Crystal record: BeCd4SeS4 (P1)

BeCd4SeS4 was built from BeCd4Se5 (I-4; itself a constructed crystal) by replacing 80% of the Se by S in an ordered pattern.

How was it computed?
VASP relaxed the cell in r2SCAN, with PBE PAW potentials (Be, S, Se, Cd), a 450 eV cutoff, Gaussian smearing of 0.02 eV. That geometry also served for the hybrid HSE06 (VASP). A copy was also relaxed with PBEsol (VASP).

Computing times, on virtual CPUs of a shared Intel Xeon server
Method | k-points | One run
r2SCAN (VASP) | 5×5×5 | 4 min on 4 CPUs
PBEsol (VASP) | 5×5×5 | 5.4 min on 1 CPU
mTASK (VASP) | 5×5×5 | 2.9 min on 4 CPUs
HSE06 (VASP) | 3×3×3 | 5.1 min on 16 CPUs
One run is the wall time to compute the 10-atom cell from scratch, at fixed geometry with those k-points, plus any analysis of its bands, orbitals and charges, which differs between methods.

The formation energy's elemental references include the S8 molecule.

Where are the atoms?
The crystal is triclinic (P1). Its primitive cell in POSCAR format:
BeCd4SeS4
1.0
-4.5202 4.5153 2.8498
4.5464 -4.5218 2.9012
4.4802 4.4819 -2.86
Be S Se Cd
1 4 1 4
Direct
0.9931 0.9812 0.9956
0.7508 0.2533 0.5033
0.2947 0.0326 0.902
0.608 0.6975 0.7359
0.9646 0.8676 0.2628
0.1295 0.3927 0.0962
0.6189 0.8069 0.4022
0.7784 0.3943 0.1887
0.3954 0.2104 0.6043
0.2167 0.6134 0.8091

What does the calculation predict?
Property | r2SCAN | HSE06 | PBEsol
Band gap (eV) | 1.86 | 2.41 | 1.34
Formation energy (eV/atom) | −0.839 | n/a | −0.672
Volume per atom (Å³) | 23.35 | n/a | 22.78
Bulk modulus (GPa) | 65 | n/a | 65
Harmonic-mean electron mass (m_e) | 0.176 | n/a | 0.144

In r2SCAN the gap is direct; the valence edge is mainly S p and Se p; the conduction edge is mainly Cd s and S s. mTASK in the program VASP disagrees on the band gap, giving 3.17 eV.

What is known of its stability?
At 0 K, PBEsol finds no imaginary vibration at the zone centre.